Relaxed point defects in Ta2N (P-31m)

Each is one defect in a periodic cell, named by the atoms that it adds and removes. Nearby atoms may have rearranged, and its site needn't be the most stable one. Unless it was free, the lattice is the bulk crystal's, which may come from another functional.

Ru in place of one Ta atom (N24RuTa47), relaxed in r2SCAN:
72
Lattice="0 0 9.8561 5.2922 9.1664 0 -10.5844 0 0" pbc="T T T"
N -5.33 0 0.027
N -2.647 4.584 0.008
N 2.646 4.582 0.008
Ru -8.916 0 1.242
Ta -3.54 0 1.209
Ta -6.194 1.535 1.235
Ta -0.859 1.489 1.226
Ta -8.799 3.01 1.196
Ta -3.525 3.055 1.213
Ta -6.169 4.597 1.213
Ta -0.877 4.569 1.213
Ta 1.767 6.111 1.213
Ta -3.507 6.156 1.196
Ta -0.902 7.631 1.235
Ta 4.433 7.677 1.226
N -2.642 1.524 2.451
N -7.954 1.556 2.467
N 0.02 3.038 2.452
N -5.288 3.061 2.458
N -5.272 6.129 2.452
N 0.004 6.105 2.458
N -2.662 7.61 2.467
N 2.65 7.642 2.451
Ta -7.04 0 3.666
Ta -1.765 0 3.708
Ta -9.682 1.524 3.713
Ta -4.411 1.527 3.705
Ta -1.757 3.05 3.71
Ta -7.025 3.082 3.738
Ta -4.397 4.589 3.706
Ta 0.895 4.577 3.706
Ta -7.049 6.117 3.71
Ta -1.733 6.084 3.738
Ta -4.39 7.643 3.713
Ta 0.881 7.64 3.705
N -5.299 0 4.919
N -0.002 0 4.926
N -2.641 4.574 4.938
N 2.651 4.593 4.938
Ta -8.82 0 6.138
Ta -3.534 0 6.14
Ta -6.182 1.532 6.125
Ta -0.877 1.521 6.146
Ta -3.532 3.051 6.144
Ta 1.76 6.115 6.144
Ta -6.169 7.645 6.146
Ta -0.89 7.634 6.125
Ta 1.764 3.059 6.155
Ta -6.18 4.595 6.154
Ta -0.888 4.572 6.154
Ta -3.528 6.108 6.155
N -7.939 1.531 7.386
N -2.653 1.525 7.389
N 0.002 3.039 7.402
N -5.293 3.058 7.385
N -5.29 6.127 7.402
N -0.001 6.109 7.385
N -2.647 7.635 7.386
N 2.639 7.642 7.389
Ta -7.051 0 8.607
Ta -1.818 0 8.64
Ta -4.432 1.53 8.644
Ta -7.056 3.063 8.636
Ta -1.764 3.051 8.639
Ta -4.408 4.58 8.644
Ta 0.884 4.586 8.644
Ta -1.764 6.103 8.636
Ta 3.528 6.115 8.639
Ta 0.86 7.636 8.644
Ta -9.688 1.515 8.665
Ta -4.395 7.652 8.665
N -10.582 0 9.855

One Ta vacancy (N24Ta47), relaxed in r2SCAN:
71
Lattice="0 0 9.8561 5.2922 9.1664 0 -10.5844 0 0" pbc="T T T"
N -5.339 0 0.024
N -0.012 0 0.004
Ta -3.557 0 1.214
Ta -6.244 1.54 1.231
Ta -0.864 1.506 1.201
Ta -8.818 3.047 1.225
Ta -3.527 3.051 1.218
Ta -6.163 4.591 1.207
Ta -0.871 4.575 1.207
Ta -3.526 6.119 1.225
Ta 1.765 6.115 1.218
Ta -0.952 7.626 1.231
Ta -6.156 7.66 1.201
N -2.643 1.521 2.459
N -7.949 1.577 2.475
N 0.002 3.039 2.459
N -5.291 3.06 2.46
N -5.291 6.128 2.459
N 0.001 6.106 2.46
N -2.657 7.59 2.475
N 2.649 7.646 2.459
Ta -7.07 0 3.608
Ta -1.732 0 3.695
Ta -9.643 1.538 3.718
Ta -4.413 1.526 3.704
Ta -1.757 3.045 3.707
Ta -7.03 3.083 3.736
Ta -4.414 4.586 3.714
Ta 0.878 4.58 3.714
Ta -1.738 6.083 3.736
Ta 3.535 6.122 3.707
Ta -4.35 7.629 3.718
Ta 0.88 7.641 3.704
N -10.569 0 4.928
N -5.319 0 4.902
N -2.645 4.569 4.939
N 2.647 4.597 4.939
Ta -3.536 0 6.133
Ta -6.186 1.538 6.106
Ta -0.873 1.525 6.145
Ta -3.538 3.044 6.143
Ta 1.754 6.122 6.143
Ta -6.166 7.641 6.145
Ta -0.894 7.629 6.106
Ta -8.815 0 6.15
Ta 1.763 3.059 6.154
Ta -6.184 4.601 6.161
Ta -0.892 4.566 6.161
Ta -3.529 6.107 6.154
N -7.94 1.542 7.385
N -2.656 1.522 7.384
N 0.011 3.018 7.419
N -5.301 3.052 7.381
N -5.281 6.148 7.419
N -0.009 6.114 7.381
N -2.648 7.624 7.385
N 2.637 7.644 7.384
Ta -7.002 0 8.543
Ta -1.794 0 8.635
Ta -4.422 1.54 8.649
Ta -1.759 3.039 8.641
Ta -7.06 3.053 8.647
Ta -4.412 4.581 8.643
Ta 0.88 4.586 8.643
Ta -1.768 6.113 8.647
Ta 3.533 6.128 8.641
Ta 0.871 7.627 8.649
Ta -9.67 1.497 8.721
Ta -4.377 7.669 8.721
N -2.649 4.573 9.852
N 2.644 4.594 9.852

One N vacancy (N23Ta48), relaxed in r2SCAN:
71
Lattice="0 0 9.8561 5.2922 9.1664 0 -10.5844 0 0" pbc="T T T"
N -5.292 0 0
N -2.646 4.583 0
N 2.646 4.583 0
Ta -8.811 0 1.202
Ta -3.55 0 1.234
Ta -6.183 1.53 1.214
Ta -0.887 1.536 1.202
Ta -3.525 3.047 1.214
Ta 1.775 3.074 1.234
Ta -6.168 4.59 1.214
Ta -0.876 4.577 1.214
Ta -3.517 6.092 1.234
Ta 1.767 6.119 1.214
Ta -0.891 7.637 1.214
Ta 4.406 7.631 1.202
N -7.952 1.527 2.462
N -2.639 1.517 2.462
N 0.006 3.044 2.462
N -5.292 3.055 2.462
N -5.286 6.123 2.462
N 0 6.111 2.462
N -2.659 7.639 2.462
N 2.653 7.65 2.462
Ta -7.067 0 3.712
Ta -1.77 0 3.722
Ta -4.415 1.524 3.708
Ta 0.885 1.533 3.722
Ta -1.758 3.046 3.712
Ta -7.057 3.061 3.708
Ta -4.405 4.581 3.708
Ta 0.887 4.585 3.708
Ta -1.765 6.105 3.708
Ta 3.534 6.121 3.712
Ta -4.407 7.633 3.722
Ta 0.878 7.642 3.708
N -5.292 0 4.928
N 0 0 4.928
N -2.646 4.583 4.928
N 2.646 4.583 4.928
Ta -8.814 0 6.134
Ta -3.517 0 6.144
Ta -6.17 1.524 6.148
Ta -0.885 1.533 6.134
Ta 1.758 3.046 6.144
Ta -3.527 3.061 6.148
Ta -6.179 4.581 6.148
Ta -0.887 4.585 6.148
Ta -3.534 6.121 6.144
Ta 1.765 6.105 6.148
Ta -0.878 7.642 6.148
Ta 4.407 7.633 6.134
N -7.946 1.517 7.394
N -2.633 1.527 7.394
N -0.006 3.044 7.394
N -5.292 3.055 7.395
N -5.298 6.123 7.394
N 0 6.111 7.395
N -2.653 7.65 7.394
N 2.659 7.639 7.394
Ta -7.034 0 8.622
Ta -4.401 1.53 8.642
Ta -7.059 3.047 8.642
Ta -1.775 3.074 8.622
Ta -4.416 4.59 8.642
Ta 0.876 4.577 8.642
Ta -1.767 6.119 8.642
Ta 3.517 6.092 8.622
Ta 0.891 7.637 8.642
Ta -1.773 0 8.654
Ta 0.887 1.536 8.654
Ta -4.406 7.631 8.654
